Relaxed structures from a DFT study of interstitial H in amorphous In-Ga oxide (In:Ga = 1:1)

They can include metastable forms and reference structures, such as a clean host or a free molecule. Learned potentials proposed many of the starting structures, and made any amorphous part.

A periodic cell (Ga36HIn36O108, charge +1), relaxed in r2SCAN:
181
Lattice="13.1988 0 0 0 13.1988 0 0 0 13.1988" pbc="T T T"
O 6.317 3.509 0.102
Ga 7.493 12.32 0.105
In 12.406 9.652 0.167
In 4.867 10.096 0.238
In 7.048 7.577 0.298
Ga 10.545 12.975 0.382
Ga 6.017 1.672 0.506
O 0.598 3.741 0.459
Ga 5.066 4.773 0.524
O 9.059 6.903 0.602
O 2.271 6.099 0.713
O 3.041 9.009 0.697
O 11.874 11.713 0.786
O 1.576 11.862 1.041
In 8.845 2.961 1.221
O 10.898 3.548 1.244
O 12.885 1.139 1.301
In 12.448 4.933 1.429
O 6.562 9.272 1.39
O 9.898 1.033 1.609
O 5.792 6.159 1.554
O 4.778 0.968 1.727
Ga 0.019 12.569 1.71
O 12.033 6.876 1.816
O 10.76 9.234 1.832
O 0.557 9.424 1.792
O 4.069 11.126 1.798
O 3.896 4.047 1.856
Ga 10.227 7.471 1.888
Ga 2.348 10.264 1.925
O 7.147 12.275 1.903
O 7.231 1.98 2.149
Ga 11.659 2.185 2.25
Ga 3.993 2.34 2.626
In 2.898 5.871 2.676
Ga 13.153 8.025 2.848
O 8.278 4.265 2.883
In 5.286 12.344 2.898
O 12.857 3.615 3.076
Ga 6.955 9.298 3.135
In 8.384 0.346 3.189
O 2.37 1.759 3.302
Ga 5.893 6.298 3.425
O 1.104 6.746 3.484
O 13.015 12.331 3.496
O 9.867 6.853 3.586
In 10.635 10.292 3.602
Ga 6.908 3.133 3.691
O 4.231 7.102 3.706
O 9.999 12.268 3.652
Ga 1.231 3.127 3.805
O 7.119 7.581 3.797
O 2.403 10.029 3.794
O 11.28 1.573 3.879
O 5.12 2.536 4.08
Ga 9.324 5.154 4.064
O 8.586 9.751 4.115
O 2.43 4.482 4.228
O 12.48 9.037 4.249
O 5.729 10.161 4.197
Ga 11.506 13.005 4.47
O 6.123 4.834 4.574
O 6.98 12.577 4.58
O 4.228 12.891 4.628
O 8.031 1.973 4.665
In 0.673 10.817 4.697
In 4.013 8.999 4.776
O 10.548 4.272 5.087
In 2.488 0.737 5.197
In 8.761 7.828 5.202
O 0.787 2.277 5.438
In 4.272 3.781 5.546
In 1.267 6.135 5.473
O 11.624 11.086 5.451
In 11.893 2.656 5.559
O 8.487 5.814 5.72
In 7.516 10.812 5.685
Ga 5.62 13.033 5.796
O 1.378 12.41 5.913
O 2.675 7.8 5.976
O 11.555 0.533 6.149
O 13.187 4.657 6.361
In 12.121 9.123 6.446
Ga 7.713 1.92 6.475
O 10.266 8.319 6.536
O 3.224 2.167 6.595
Ga 6.898 5.213 6.576
O 5.519 6.793 6.589
O 5.951 1.37 6.71
O 2.873 5.076 6.687
O 0.895 10.044 6.706
Ga 9.768 4.381 6.775
O 7.652 8.895 6.801
O 4.822 9.469 6.793
O 8.112 3.627 6.971
O 0.163 7.411 6.957
Ga 3.763 6.643 7.064
O 6.252 11.794 7.115
In 1.537 3.321 7.239
O 5.528 4.114 7.162
O 9.005 11.325 7.174
In 10.949 12.165 7.291
O 11.002 3.057 7.415
O 3.683 12.522 7.448
Ga 6.072 8.287 7.526
Ga 1.898 11.644 7.523
O 8.724 0.893 7.616
Ga 1.692 8.63 7.636
Ga 4.641 10.945 7.948
In 12.394 5.804 7.973
O 10.309 5.542 8.118
In 9.376 9.371 8.185
O 11.438 10.282 8.225
In 4.48 1.225 8.257
Ga 10.157 1.807 8.421
O 7.189 5.706 8.439
O 2.852 7.428 8.48
O 2.869 10.223 8.463
In 7.735 12.418 8.685
O 11.224 0.369 8.924
O 1.008 2.029 8.928
O 0.985 4.706 8.864
Ga 5.63 4.297 9.004
O 0.864 12.153 8.996
Ga 8.814 6.159 9.102
O 4.195 3.049 9.216
O 6.036 8.265 9.346
O 0.749 8.978 9.352
O 6.226 0.541 9.592
O 4.431 5.63 9.582
O 9.404 7.817 9.588
H 13.089 7.818 9.574
O 8.371 10.546 9.722
O 5.357 11.04 9.655
Ga 1.492 0.483 9.838
O 12.569 6.943 9.776
O 9.516 2.599 9.948
In 2.388 6.009 9.864
In 12.739 10.644 9.865
O 3.329 0.565 9.995
Ga 0.68 3.418 10.159
O 6.614 3.51 10.428
O 8.806 13.115 10.429
In 2.459 9.661 10.486
Ga 10.635 0.052 10.636
In 6.683 9.752 10.707
In 7.718 1.674 10.776
In 5.124 7.074 10.82
O 8.883 5.487 10.864
O 11.206 11.519 10.905
O 12.311 3.123 11.019
In 4.888 12.632 11
In 3.907 2.596 11.185
In 10.431 3.959 11.281
O 2.963 7.708 11.259
O 1.132 5.439 11.406
O 1.832 2.875 11.531
In 9.583 10.384 11.54
O 0.967 0.233 11.64
Ga 12.841 6.572 11.579
O 0.706 10.474 11.713
Ga 7.375 4.498 11.8
In 9.746 7.29 11.758
O 3.329 11.21 11.771
O 11.069 8.933 11.941
O 8.187 8.821 11.989
O 5.503 8.621 12.127
O 11.157 0.881 12.201
O 4.858 1.167 12.243
O 11.335 5.744 12.178
O 6.373 6.005 12.167
O 3.831 4.478 12.309
O 6.223 11.403 12.291
O 8.775 3.42 12.431
Ga 1.691 11.899 12.395
In 13.139 1.903 12.564
O 0.356 7.873 12.632
O 7.46 0.904 12.788
Ga 2.025 4.508 12.801
Ga 2.148 7.706 13.004
O 9.221 11.77 13.072

A periodic cell (Ga36HIn36O108, charge +1), relaxed in HSE06:
181
Lattice="13.1988 0 0 0 13.1988 0 0 0 13.1988" pbc="T T T"
O 6.302 3.515 0.09
Ga 7.484 12.341 0.075
In 12.416 9.65 0.162
In 7.056 7.569 0.294
In 4.896 10.083 0.258
Ga 10.545 12.971 0.374
Ga 6.015 1.688 0.488
O 0.584 3.759 0.455
Ga 5.056 4.768 0.538
O 9.065 6.93 0.602
O 2.296 6.115 0.721
O 3.051 9.027 0.677
O 11.871 11.706 0.772
O 1.571 11.854 1.025
In 8.867 2.967 1.243
O 12.884 1.126 1.283
O 10.911 3.552 1.298
O 6.568 9.246 1.402
In 12.471 4.911 1.502
O 9.901 1.03 1.6
O 5.811 6.145 1.556
O 4.771 1.016 1.722
Ga 0.014 12.555 1.699
O 12.04 6.85 1.83
O 0.567 9.408 1.776
O 4.084 11.134 1.789
O 3.896 4.068 1.884
Ga 10.237 7.458 1.896
O 10.79 9.212 1.873
Ga 2.357 10.266 1.911
O 7.119 12.315 1.87
O 7.244 1.988 2.14
Ga 11.676 2.166 2.255
Ga 3.989 2.367 2.649
In 2.891 5.878 2.69
Ga 13.15 8.029 2.847
O 8.298 4.245 2.913
In 5.266 12.396 2.861
O 12.883 3.583 3.09
Ga 6.951 9.267 3.149
In 8.374 0.331 3.174
O 2.384 1.774 3.352
Ga 5.898 6.285 3.427
O 1.097 6.745 3.491
O 13.004 12.293 3.479
O 9.872 6.837 3.592
In 10.618 10.284 3.611
O 9.99 12.259 3.621
Ga 6.92 3.124 3.696
O 4.238 7.098 3.697
O 7.134 7.555 3.8
O 2.417 10.026 3.779
O 11.312 1.54 3.875
Ga 1.239 3.13 3.862
O 5.124 2.563 4.089
Ga 9.34 5.144 4.085
O 8.579 9.734 4.124
O 2.429 4.495 4.242
O 5.735 10.107 4.224
O 12.511 9.051 4.253
Ga 11.498 12.968 4.457
O 6.135 4.836 4.591
O 6.977 12.541 4.556
O 4.247 12.914 4.613
O 8.013 1.935 4.664
In 0.692 10.808 4.681
In 4.012 8.988 4.776
O 10.562 4.245 5.098
In 2.514 0.74 5.223
In 8.766 7.817 5.206
O 11.59 11.078 5.434
O 0.769 2.291 5.483
In 1.268 6.15 5.478
In 11.87 2.597 5.575
In 4.287 3.786 5.571
O 8.507 5.811 5.731
In 7.495 10.786 5.684
Ga 5.641 13.027 5.777
O 1.404 12.403 5.886
O 2.673 7.801 5.969
O 11.533 0.498 6.135
O 0.012 4.699 6.388
In 12.117 9.141 6.432
Ga 7.708 1.916 6.476
O 10.263 8.347 6.523
O 3.219 2.182 6.605
Ga 6.911 5.207 6.585
O 5.51 6.789 6.614
O 5.949 1.356 6.707
O 2.886 5.076 6.687
O 0.896 10.057 6.692
Ga 9.786 4.37 6.783
O 7.65 8.884 6.804
O 4.816 9.463 6.804
O 8.125 3.622 6.947
O 0.157 7.441 6.949
Ga 3.752 6.652 7.06
O 6.246 11.789 7.1
In 1.533 3.343 7.247
O 5.542 4.112 7.181
O 8.979 11.319 7.176
In 10.912 12.158 7.282
O 10.986 3.022 7.415
O 3.677 12.525 7.447
Ga 6.07 8.285 7.532
Ga 1.896 11.646 7.513
O 8.702 0.893 7.629
Ga 1.68 8.642 7.635
Ga 4.634 10.946 7.945
In 12.412 5.838 7.976
O 10.338 5.532 8.118
In 9.374 9.373 8.18
O 11.434 10.296 8.204
In 4.488 1.223 8.258
Ga 10.133 1.796 8.441
O 7.213 5.712 8.429
O 2.824 7.416 8.469
O 2.862 10.229 8.462
In 7.719 12.404 8.683
O 11.193 0.35 8.917
O 1.003 2.039 8.928
O 0.992 4.708 8.885
Ga 5.629 4.3 9.021
O 0.862 12.169 8.978
Ga 8.834 6.163 9.094
O 4.228 3.029 9.245
O 0.742 9.013 9.341
O 6.03 8.267 9.353
O 6.215 0.53 9.582
O 4.427 5.625 9.623
O 9.428 7.82 9.571
H 13.113 7.841 9.57
O 5.369 11.049 9.645
O 8.366 10.539 9.726
Ga 1.489 0.492 9.828
O 12.62 6.959 9.768
In 12.736 10.674 9.838
In 2.389 6.017 9.87
O 3.323 0.569 9.983
O 9.509 2.592 9.971
Ga 0.662 3.416 10.159
O 6.652 3.52 10.42
O 8.788 13.121 10.407
In 2.439 9.671 10.481
Ga 10.613 0.03 10.63
In 7.694 1.667 10.744
In 6.678 9.755 10.702
In 5.13 7.087 10.825
O 8.877 5.498 10.852
O 11.18 11.495 10.872
O 12.3 3.138 11.037
In 4.872 12.627 10.991
In 3.87 2.579 11.196
In 10.417 3.976 11.276
O 2.965 7.731 11.25
O 1.148 5.465 11.417
O 1.809 2.881 11.531
In 9.576 10.369 11.546
O 0.969 0.245 11.63
Ga 12.847 6.583 11.575
O 0.686 10.49 11.693
O 3.304 11.223 11.733
Ga 7.377 4.504 11.809
In 9.742 7.291 11.753
O 8.18 8.813 11.972
O 11.046 8.934 11.988
O 11.318 5.772 12.107
O 5.511 8.629 12.128
O 11.165 0.852 12.186
O 4.848 1.158 12.231
O 6.373 6.014 12.163
O 3.815 4.44 12.339
O 6.208 11.405 12.289
Ga 1.68 11.903 12.378
O 8.797 3.488 12.481
In 13.131 1.905 12.556
O 0.365 7.88 12.627
O 7.446 0.922 12.755
Ga 2.014 4.524 12.809
Ga 2.156 7.714 13
O 9.208 11.783 13.046

A periodic cell (Ga36In36O108), relaxed in r2SCAN:
180
Lattice="13.1988 0 0 0 13.1988 0 0 0 13.1988" pbc="T T T"
O 6.347 3.514 0.082
Ga 7.506 12.328 0.097
In 12.421 9.621 0.164
In 4.856 10.097 0.214
In 7.084 7.605 0.28
Ga 10.553 12.958 0.39
Ga 6.029 1.673 0.503
O 0.617 3.708 0.46
Ga 5.092 4.759 0.545
O 9.098 6.956 0.557
O 2.24 6.088 0.734
O 3.023 8.999 0.666
O 11.885 11.696 0.788
O 1.579 11.85 1.054
In 8.871 2.897 1.179
O 12.906 1.127 1.317
O 10.889 3.495 1.318
In 12.372 4.962 1.252
O 6.56 9.286 1.37
O 5.807 6.174 1.528
O 9.832 0.958 1.605
O 4.778 0.953 1.72
Ga 0.02 12.554 1.72
O 10.772 9.259 1.831
O 0.569 9.382 1.786
O 4.064 11.106 1.791
O 3.923 4.04 1.875
O 12.05 6.878 1.894
Ga 10.261 7.489 1.865
Ga 2.344 10.243 1.92
O 7.141 12.259 1.892
O 7.222 1.968 2.127
Ga 11.796 2.254 2.307
Ga 4.005 2.322 2.632
In 2.878 5.87 2.692
O 8.255 4.255 2.826
Ga 13.169 8.012 2.884
In 5.28 12.322 2.897
O 12.912 3.675 3.046
Ga 6.934 9.324 3.12
In 8.389 0.328 3.172
O 2.38 1.754 3.314
Ga 5.881 6.309 3.399
O 9.825 6.864 3.542
O 13.028 12.322 3.507
O 1.138 6.774 3.554
In 10.649 10.281 3.633
Ga 6.911 3.127 3.659
O 4.223 7.118 3.684
O 10.002 12.255 3.709
Ga 1.252 3.139 3.805
O 7.085 7.608 3.783
O 2.392 10.033 3.796
O 11.332 1.569 3.877
Ga 9.311 5.151 3.986
O 5.136 2.509 4.084
O 8.573 9.765 4.09
O 2.459 4.475 4.238
O 5.701 10.184 4.173
O 12.489 9.039 4.272
O 6.09 4.835 4.535
Ga 11.521 13.005 4.487
O 8.042 1.967 4.636
O 6.974 12.583 4.572
O 4.218 12.885 4.625
In 0.677 10.816 4.732
In 3.996 8.999 4.776
O 10.527 4.251 5.008
In 2.485 0.734 5.215
In 8.736 7.827 5.166
O 0.798 2.292 5.441
In 4.272 3.78 5.528
In 1.24 6.132 5.529
O 11.675 11.102 5.478
In 11.903 2.676 5.568
O 8.441 5.81 5.63
In 7.555 10.842 5.675
Ga 5.609 13.022 5.796
O 1.381 12.404 5.95
O 2.657 7.797 5.986
O 11.559 0.555 6.16
Ga 7.716 1.919 6.445
O 13.166 4.651 6.412
O 10.239 8.428 6.443
Ga 6.884 5.225 6.544
In 12.14 9.102 6.472
O 3.234 2.168 6.602
O 5.527 6.812 6.566
O 5.96 1.361 6.702
Ga 9.733 4.399 6.683
O 2.875 5.081 6.683
O 0.909 10.017 6.745
O 7.643 8.919 6.774
O 4.814 9.484 6.779
O 8.086 3.637 6.914
Ga 3.769 6.65 7.037
O 0.142 7.382 7.05
O 5.515 4.139 7.147
O 6.273 11.793 7.111
O 9.04 11.369 7.163
In 1.552 3.328 7.256
In 11.014 12.171 7.32
O 10.977 3.111 7.395
O 3.701 12.527 7.441
Ga 6.069 8.308 7.508
O 8.729 0.937 7.622
Ga 1.905 11.628 7.559
Ga 1.671 8.6 7.718
O 10.216 5.674 7.891
Ga 4.65 10.95 7.951
In 12.342 5.768 8.068
In 9.368 9.407 8.144
O 11.453 10.262 8.233
In 4.503 1.227 8.26
Ga 10.17 1.847 8.421
O 7.196 5.702 8.424
O 2.921 7.432 8.486
O 2.89 10.234 8.493
In 7.758 12.458 8.68
O 11.256 0.416 8.913
O 1.031 2.037 8.945
O 1.075 4.718 8.876
Ga 5.691 4.315 8.993
Ga 8.845 6.185 9.044
O 0.86 12.13 9.027
O 4.267 3.048 9.219
O 6.043 8.288 9.327
O 0.8 8.885 9.435
O 9.35 7.871 9.54
O 6.262 0.563 9.605
O 4.478 5.612 9.62
O 8.374 10.591 9.698
O 5.371 11.061 9.653
Ga 1.501 0.476 9.842
O 9.576 2.673 9.942
In 2.444 6.024 9.88
In 12.756 10.515 9.897
O 3.344 0.564 9.985
O 11.879 6.106 10.038
Ga 0.721 3.45 10.178
O 6.683 3.539 10.423
O 8.865 13.158 10.413
In 2.48 9.641 10.512
Ga 10.698 0.067 10.628
In 6.702 9.774 10.689
In 7.794 1.719 10.776
O 8.963 5.541 10.83
In 5.173 7.08 10.816
O 11.238 11.518 10.857
O 12.359 3.089 11.026
In 4.907 12.65 10.998
In 3.949 2.625 11.184
In 10.551 4.1 11.214
O 3.008 7.689 11.281
O 1.172 5.437 11.405
O 1.884 2.879 11.533
In 9.601 10.415 11.5
Ga 12.796 6.467 11.565
O 1 0.23 11.653
In 9.778 7.325 11.701
Ga 7.446 4.52 11.801
O 0.712 10.454 11.761
O 3.343 11.208 11.78
O 11.097 8.948 11.884
O 8.214 8.856 11.961
O 6.464 6.038 12.137
O 5.532 8.638 12.11
O 11.196 0.852 12.218
O 4.861 1.176 12.25
O 3.859 4.496 12.332
O 6.229 11.419 12.285
O 8.862 3.468 12.406
Ga 1.7 11.889 12.407
In 13.162 1.888 12.574
O 11.438 5.643 12.561
O 0.329 7.823 12.571
O 7.479 0.917 12.775
Ga 2.042 4.492 12.811
Ga 2.118 7.68 12.991
O 9.227 11.763 13.048

A periodic cell (Ga36HIn36O108, charge -1), relaxed in r2SCAN:
181
Lattice="13.1988 0 0 0 13.1988 0 0 0 13.1988" pbc="T T T"
Ga 7.476 12.272 0.121
O 6.493 3.483 0.196
H 12.313 3.469 0.211
In 12.379 9.68 0.211
In 7.05 7.543 0.27
In 4.915 10.061 0.297
Ga 10.505 13.006 0.394
Ga 6.023 1.641 0.533
Ga 5.205 4.792 0.534
O 3.017 6.397 0.454
O 9.061 6.916 0.566
O 2.974 9.253 0.584
O 11.822 11.772 0.844
O 1.526 11.968 1.039
In 8.665 3.034 1.249
O 12.814 1.23 1.316
O 1.381 4.546 1.278
O 6.608 9.249 1.383
In 12.531 4.859 1.477
O 9.941 1.182 1.552
O 5.997 6.139 1.561
O 4.08 11.229 1.733
Ga 13.17 12.659 1.738
O 4.784 0.963 1.755
O 12.045 6.837 1.829
Ga 10.257 7.44 1.848
O 10.739 9.22 1.845
O 0.535 9.468 1.831
Ga 2.323 10.403 1.899
O 7.16 12.239 1.923
O 10.549 3.91 2.043
O 4.16 4.085 1.963
O 7.217 1.891 2.235
Ga 11.525 2.219 2.326
In 2.781 5.791 2.509
Ga 4.052 2.361 2.658
Ga 13.168 8.011 2.843
O 8.066 4.303 2.918
In 5.299 12.307 2.943
O 12.823 3.511 3.138
Ga 6.958 9.248 3.142
In 8.387 0.336 3.231
O 2.418 1.784 3.317
Ga 5.861 6.238 3.424
Ga 9.71 4.847 3.532
O 1.098 6.723 3.47
O 9.804 6.704 3.485
O 13.019 12.367 3.519
O 4.183 7.044 3.579
In 10.61 10.261 3.632
O 10.013 12.266 3.584
O 2.439 10.152 3.743
Ga 1.258 3.146 3.803
Ga 6.884 3.118 3.788
O 11.179 1.546 3.95
O 7.02 7.571 3.903
O 8.576 9.682 4.127
O 5.691 10.174 4.095
O 5.131 2.482 4.169
O 2.46 4.488 4.237
O 12.473 9.011 4.252
Ga 11.497 12.981 4.507
O 7.017 12.53 4.64
O 8.05 1.948 4.707
O 6.06 4.836 4.678
In 4.002 8.915 4.691
In 0.672 10.796 4.671
O 4.267 12.904 4.671
O 10.507 4.279 5.05
In 8.772 7.667 5.143
In 2.525 0.783 5.223
O 11.595 11.078 5.425
O 0.811 2.293 5.459
In 4.231 3.825 5.53
In 1.397 6.193 5.51
In 11.912 2.694 5.551
In 7.466 10.712 5.713
O 2.505 8.002 5.782
Ga 5.664 13.072 5.821
O 1.402 12.43 5.864
O 8.446 5.901 6.081
O 11.611 0.494 6.193
O 13.188 4.678 6.356
O 10.258 8.329 6.447
Ga 7.743 1.909 6.512
In 12.148 9.041 6.45
O 3.227 2.197 6.648
Ga 6.815 5.245 6.65
O 4.951 9.542 6.65
Ga 9.645 4.468 6.685
O 2.851 5.063 6.716
O 5.44 6.741 6.711
O 0.787 10.091 6.706
O 5.983 1.378 6.776
O 7.637 8.85 6.829
O 8.021 3.619 7
O 0.199 7.39 7.044
O 9.045 11.292 7.166
O 6.287 11.81 7.171
O 10.896 3.071 7.328
In 1.518 3.385 7.294
O 5.371 4.213 7.273
In 11.031 12.097 7.317
Ga 1.878 8.684 7.412
Ga 6.003 8.279 7.508
Ga 1.852 11.691 7.472
O 3.702 12.603 7.459
O 8.746 0.878 7.646
Ga 4.032 6.05 7.739
Ga 4.66 10.987 7.822
In 12.361 5.777 8.01
In 9.369 9.325 8.134
O 2.907 10.247 8.11
O 10.295 5.472 8.157
O 11.472 10.19 8.246
In 4.465 1.236 8.286
Ga 10.193 1.816 8.408
O 2.923 7.418 8.376
O 7.143 5.587 8.593
In 7.821 12.395 8.661
O 11.266 0.372 8.903
O 1.01 4.838 8.888
O 0.906 12.132 9.02
O 1.155 2.188 9.088
Ga 5.771 4.216 9.135
Ga 8.799 6.125 9.079
O 5.901 8.2 9.346
O 4.371 2.958 9.374
O 1.091 9.039 9.413
O 4.462 5.549 9.502
O 6.235 0.369 9.634
O 9.369 7.8 9.557
O 8.26 10.496 9.685
O 4.966 10.811 9.716
Ga 1.447 0.516 9.831
In 1.532 6.863 9.779
O 12.595 6.816 9.89
In 12.798 10.432 9.922
O 9.544 2.521 9.976
O 3.291 0.586 10.057
In 2.917 9.855 10.222
Ga 0.803 3.682 10.315
O 8.841 13.029 10.439
O 6.773 3.416 10.506
Ga 10.674 13.186 10.588
In 6.613 9.658 10.675
In 7.742 1.57 10.797
O 11.176 11.432 10.776
O 12.336 3.153 10.869
O 8.915 5.483 10.855
In 4.954 6.97 10.854
In 4.849 12.615 11.03
O 2.957 7.88 11.142
In 10.48 3.98 11.191
In 3.757 2.507 11.271
O 1.151 5.468 11.484
In 9.547 10.381 11.502
O 0.89 0.259 11.613
Ga 12.761 6.545 11.715
In 9.74 7.29 11.736
O 3.206 11.324 11.721
O 1.728 2.972 11.842
Ga 7.484 4.479 11.827
O 0.493 10.498 11.862
O 8.16 8.816 11.954
O 11.047 8.927 11.967
O 6.365 5.939 12.14
O 5.464 8.555 12.142
O 11.123 0.829 12.155
O 4.897 1.149 12.263
O 3.99 4.338 12.342
O 11.263 5.722 12.282
O 6.208 11.361 12.268
Ga 1.558 11.888 12.38
In 13.004 1.877 12.487
O 8.938 3.479 12.495
O 0.389 7.817 12.735
O 7.484 0.868 12.823
Ga 2.246 4.748 12.862
Ga 2.221 7.869 12.915
O 9.214 11.759 13.07

A periodic cell (Ga36HIn36O108, charge -1), relaxed in HSE06:
181
Lattice="13.1988 0 0 0 13.1988 0 0 0 13.1988" pbc="T T T"
Ga 7.458 12.281 0.107
O 6.475 3.476 0.198
H 12.302 3.475 0.222
In 12.385 9.678 0.203
In 7.057 7.529 0.276
In 4.944 10.039 0.322
Ga 10.501 13.001 0.386
Ga 6.005 1.646 0.523
Ga 5.198 4.783 0.548
O 3.014 6.411 0.463
O 9.066 6.933 0.574
O 2.986 9.272 0.551
O 11.806 11.759 0.842
O 1.512 11.958 1.018
O 12.812 1.211 1.293
In 8.68 3.015 1.268
O 1.384 4.574 1.271
O 6.614 9.221 1.399
O 9.95 1.179 1.539
In 12.548 4.847 1.503
O 6.004 6.127 1.566
O 4.083 11.23 1.714
Ga 13.158 12.642 1.726
O 4.777 0.99 1.765
O 12.053 6.818 1.841
O 0.543 9.447 1.804
Ga 10.266 7.424 1.861
O 10.752 9.198 1.885
Ga 2.324 10.402 1.873
O 7.127 12.249 1.908
O 4.142 4.092 1.97
O 10.562 3.893 2.057
O 7.228 1.879 2.233
Ga 11.542 2.208 2.316
In 2.775 5.795 2.514
Ga 4.04 2.377 2.676
Ga 13.17 8.014 2.843
O 8.09 4.266 2.938
In 5.273 12.317 2.928
O 12.846 3.489 3.119
In 8.356 0.309 3.232
Ga 6.949 9.233 3.162
O 2.419 1.802 3.366
Ga 5.862 6.237 3.43
Ga 9.731 4.823 3.545
O 1.109 6.737 3.481
O 9.812 6.678 3.494
O 12.997 12.325 3.501
O 4.186 7.044 3.576
In 10.592 10.259 3.635
O 9.989 12.259 3.569
O 2.438 10.146 3.716
Ga 6.891 3.102 3.792
O 11.215 1.517 3.933
Ga 1.252 3.157 3.854
O 7.036 7.556 3.907
O 8.566 9.675 4.14
O 5.665 10.146 4.087
O 5.13 2.512 4.172
O 12.5 9.033 4.249
O 2.46 4.499 4.251
Ga 11.482 12.95 4.489
O 7.013 12.49 4.642
O 8.024 1.906 4.713
O 6.069 4.843 4.683
In 3.992 8.914 4.683
In 0.691 10.795 4.654
O 4.283 12.924 4.66
O 10.524 4.241 5.059
In 8.782 7.654 5.146
In 2.55 0.795 5.244
O 11.554 11.071 5.413
O 0.783 2.319 5.5
In 4.244 3.842 5.543
In 1.411 6.212 5.517
In 11.88 2.618 5.574
In 7.482 10.703 5.729
O 2.509 8.014 5.786
O 1.428 12.434 5.835
Ga 5.671 13.049 5.823
O 8.466 5.901 6.094
O 11.588 0.464 6.174
O 0.025 4.743 6.375
O 10.256 8.356 6.434
In 12.144 9.066 6.43
Ga 7.732 1.904 6.519
O 3.219 2.218 6.652
Ga 9.666 4.462 6.689
O 2.874 5.072 6.721
Ga 6.834 5.241 6.656
O 5.457 6.735 6.742
O 4.95 9.537 6.658
O 0.787 10.113 6.685
O 5.979 1.354 6.78
O 7.642 8.854 6.837
O 8.039 3.613 6.972
O 0.197 7.439 7.043
O 9.036 11.29 7.188
O 6.292 11.796 7.173
O 10.887 3.043 7.337
In 1.514 3.419 7.298
O 5.397 4.199 7.275
In 11.007 12.092 7.313
Ga 1.862 8.695 7.41
O 3.713 12.61 7.446
Ga 6.01 8.285 7.513
Ga 1.85 11.698 7.454
O 8.719 0.883 7.671
Ga 4.037 6.065 7.751
Ga 4.657 10.986 7.819
In 12.385 5.82 8.011
O 10.329 5.473 8.148
In 9.374 9.323 8.138
O 2.9 10.26 8.096
O 11.48 10.202 8.226
In 4.465 1.245 8.282
Ga 10.167 1.813 8.434
O 2.907 7.42 8.373
O 7.176 5.568 8.592
In 7.81 12.384 8.673
O 11.234 0.358 8.896
O 1.012 4.849 8.902
O 0.901 12.161 8.99
O 1.145 2.207 9.079
Ga 5.788 4.222 9.136
Ga 8.828 6.117 9.077
O 4.406 2.95 9.391
O 5.909 8.206 9.353
O 1.101 9.068 9.416
O 4.488 5.561 9.503
O 9.387 7.796 9.548
O 6.225 0.354 9.643
O 8.254 10.492 9.698
O 4.959 10.806 9.713
Ga 1.449 0.535 9.815
In 1.545 6.878 9.79
O 12.627 6.84 9.884
In 12.808 10.463 9.895
O 3.29 0.603 10.035
O 9.539 2.522 10.007
In 2.93 9.856 10.201
Ga 0.794 3.687 10.316
O 8.827 13.04 10.428
O 6.792 3.418 10.511
Ga 10.657 13.156 10.582
In 6.61 9.66 10.681
O 11.143 11.399 10.735
In 7.72 1.561 10.782
O 12.333 3.17 10.897
O 8.923 5.482 10.854
In 4.976 6.979 10.853
In 4.824 12.617 11.026
O 2.977 7.888 11.131
In 10.473 3.981 11.217
In 3.752 2.516 11.271
O 1.158 5.484 11.485
In 9.541 10.362 11.517
O 0.891 0.275 11.593
Ga 12.768 6.555 11.708
In 9.734 7.284 11.743
O 3.163 11.345 11.661
O 1.729 2.982 11.829
Ga 7.486 4.479 11.837
O 0.441 10.532 11.85
O 8.154 8.804 11.946
O 11.017 8.921 12.019
O 11.137 0.794 12.139
O 6.373 5.942 12.141
O 5.476 8.553 12.148
O 11.261 5.743 12.243
O 4.862 1.142 12.264
O 6.183 11.36 12.273
O 3.984 4.335 12.356
Ga 1.537 11.895 12.357
In 12.998 1.87 12.476
O 8.944 3.53 12.542
O 0.403 7.834 12.708
O 7.454 0.87 12.802
Ga 2.247 4.764 12.861
Ga 2.232 7.875 12.904
O 9.195 11.77 13.05
